Relaxed structures from a DFT study of the aqueous cleavage of the Si-N bond of SiF3-NHSiH3 (a cluster model of silicon nitride) by water (helped by HF); 3 further explicit waters

They can include metastable forms and fragments. Learned potentials proposed many of the starting structures.

The reactants' complex (4 F, 13 H, 1 N, 4 O and 2 Si atoms, singlet), relaxed in B3LYP-D4 in a continuum of water:
24
pbc="F F F"
F 1.431 2.003 2.862
Si 0.422 1.416 1.778
F -0.372 0.271 2.558
F -0.676 2.534 1.496
N 1.204 0.941 0.392
Si 2.826 0.353 0.139
O 0.133 -1.666 -2.076
F -2.61 -1.713 0.902
O -2.937 0.752 -0.236
O -0.714 0.902 -1.78
O -0.387 -2.47 0.402
H 0.602 0.964 -0.453
H 2.791 -0.982 -0.504
H 3.476 0.261 1.466
H 3.588 1.278 -0.734
H -0.824 1.552 -2.491
H 1.085 -1.644 -2.257
H -1.649 -2.031 0.696
H -2.854 -0.11 0.227
H -2.937 1.418 0.469
H -0.151 -0.718 -2.069
H -1.561 0.905 -1.262
H 0.252 -2.05 0.999
H -0.139 -2.169 -0.523

The products' complex (4 F, 13 H, 1 N, 4 O and 2 Si atoms, singlet), relaxed in B3LYP-D4 in a continuum of water:
24
pbc="F F F"
F -0.663 -0.758 1.038
Si 0.574 -1.57 0.203
F 1.79 -2.426 -0.657
F 0.315 -2.904 1.122
N -2.141 0.708 -1.019
Si -3.332 0.306 0.315
O 1.67 -0.44 0.748
F -0.6 2.854 -0.097
O 4.197 -1.034 -0.18
O -0.319 -1.373 -1.201
O 0.942 1.976 1.511
H -1.456 -0.075 -1.177
H -4.584 0.979 -0.088
H -2.8 0.869 1.564
H -3.486 -1.158 0.326
H 2.603 -0.551 0.449
H -1.576 1.55 -0.782
H 4.547 -0.447 -0.868
H -2.602 0.895 -1.919
H 3.758 -1.754 -0.666
H 1.744 2.52 1.564
H 0.09 -1.709 -2.012
H 0.083 2.483 0.592
H 1.244 1.059 1.234

An intermediate (4 F, 13 H, 1 N, 4 O and 2 Si atoms, singlet), relaxed in B3LYP-D4 in a continuum of water:
24
pbc="F F F"
F -1.312 -1.675 -0.63
Si 0.224 -1.023 -0.926
F 0.461 -2.009 -2.261
F 0.957 -2.116 0.117
N 1.996 -0.25 -1.256
Si 2.583 1.141 -0.258
O 0.232 -0.884 2.946
F -0.415 0.224 -1.851
O 0.057 0.098 0.525
O -3.584 -0.15 -0.403
O -1.92 1.762 0.591
H 2.016 0.02 -2.247
H 1.631 2.255 -0.405
H 3.899 1.521 -0.823
H 2.746 0.68 1.131
H 0.114 -0.305 1.446
H -0.257 -1.717 3.045
H 2.675 -1.02 -1.192
H -0.692 0.789 0.523
H -2.835 -0.76 -0.568
H -2.627 1.19 0.196
H -0.164 -0.286 3.6
H -3.974 0.013 -1.276
H -1.812 2.504 -0.024

An intermediate (4 F, 13 H, 1 N, 4 O and 2 Si atoms, singlet), relaxed in B3LYP-D4 in a continuum of water:
24
pbc="F F F"
F -0.251 0.649 1.328
Si 1.069 -0.054 0.624
F 1.831 1.459 0.58
F 0.992 -0.047 -1.026
N 2.362 -0.734 1.511
Si 3.811 0.053 2.048
O -1.976 -2.195 -0.84
F 0.216 -1.545 0.612
O -0.791 1.059 -2.864
O -2.812 0.101 -1.593
O -2.815 1.449 0.596
H -2.858 0.672 -0.743
H 3.545 1.179 2.979
H 4.608 -0.971 2.773
H 4.634 0.575 0.928
H -2.602 -2.662 -0.265
H -1.189 -2.011 -0.279
H 2.274 -1.719 1.756
H -2.516 -0.84 -1.294
H -0.66 0.694 -3.753
H -2.042 0.481 -2.154
H -1.913 1.282 0.935
H -0.048 0.716 -2.329
H -2.869 2.409 0.469

An intermediate (4 F, 13 H, 1 N, 4 O and 2 Si atoms, singlet), relaxed in B3LYP-D4 in a continuum of water:
24
pbc="F F F"
F -0.71 -3.096 1.021
Si -1.052 -1.477 1.024
F 0.369 -1.136 1.75
F -2.367 -1.683 1.949
N -1.414 0.417 1.02
Si -1.047 1.383 2.512
O 2.34 0.286 0.039
F -1.219 -1.452 -0.588
O 0.15 -0.05 -3.205
O 2.003 -1.624 -1.928
O 0.158 1.588 -1.042
H -2.402 0.54 0.762
H 0.385 1.727 2.45
H -1.897 2.59 2.465
H -1.367 0.546 3.685
H 2.169 -1.009 -1.171
H 1.606 0.859 -0.286
H -0.887 0.853 0.227
H 0.821 -0.676 -2.831
H 0.549 0.294 -4.019
H 1.6 -2.411 -1.53
H 1.997 -0.099 0.861
H 0.106 2.531 -1.258
H 0.111 1.098 -1.905

An intermediate (4 F, 13 H, 1 N, 4 O and 2 Si atoms, singlet), relaxed in B3LYP-D4 in a continuum of water:
24
pbc="F F F"
F -0.134 -2.395 0.38
Si 0.888 -1.481 -0.504
F 1.42 -2.154 -1.891
F 2.207 -2.065 0.341
N -0.683 -0.885 -1.509
Si -0.482 0.49 -2.669
O -2.684 -0.081 0.534
F 0.519 1.381 3.315
O 1.182 0.099 -0.152
O 2.831 0.798 1.842
O -0.648 1.599 1.227
H -1.063 -1.703 -2.003
H -0.655 1.737 -1.904
H 0.859 0.391 -3.276
H -1.535 0.351 -3.698
H -3.513 0.318 0.224
H -2.955 -0.784 1.146
H -1.422 -0.635 -0.822
H 1.901 0.289 0.512
H 3.345 0.069 2.223
H -0.003 1.166 0.618
H 2.126 0.981 2.497
H -0.037 1.466 2.448
H -1.462 1.047 1.122

An intermediate (4 F, 13 H, 1 N, 4 O and 2 Si atoms, singlet), relaxed in B3LYP-D4 in a continuum of water:
24
pbc="F F F"
F 0.117 2.382 -0.853
Si -0.601 1.568 0.431
F -0.998 2.991 1.129
F -1.16 0.74 1.801
N -1.665 0.666 -0.588
Si -3.11 -0.166 -0.064
O 0.115 -1.699 -0.982
F 1.986 -1.034 -2.34
O 1.048 -1.514 1.674
O 2.886 1.014 -0.816
O 0.984 0.948 0.826
H -1.678 0.964 -1.564
H -3.976 0.67 0.804
H -3.866 -0.517 -1.292
H -2.78 -1.413 0.665
H 0.439 -1.813 -0.06
H -0.507 -0.935 -0.932
H 2.676 0.278 -1.436
H 1.92 -1.872 1.91
H 0.456 -1.768 2.401
H 1.78 1.017 0.145
H 3.721 0.766 -0.388
H 1.18 -1.326 -1.764
H 1.033 0.052 1.291
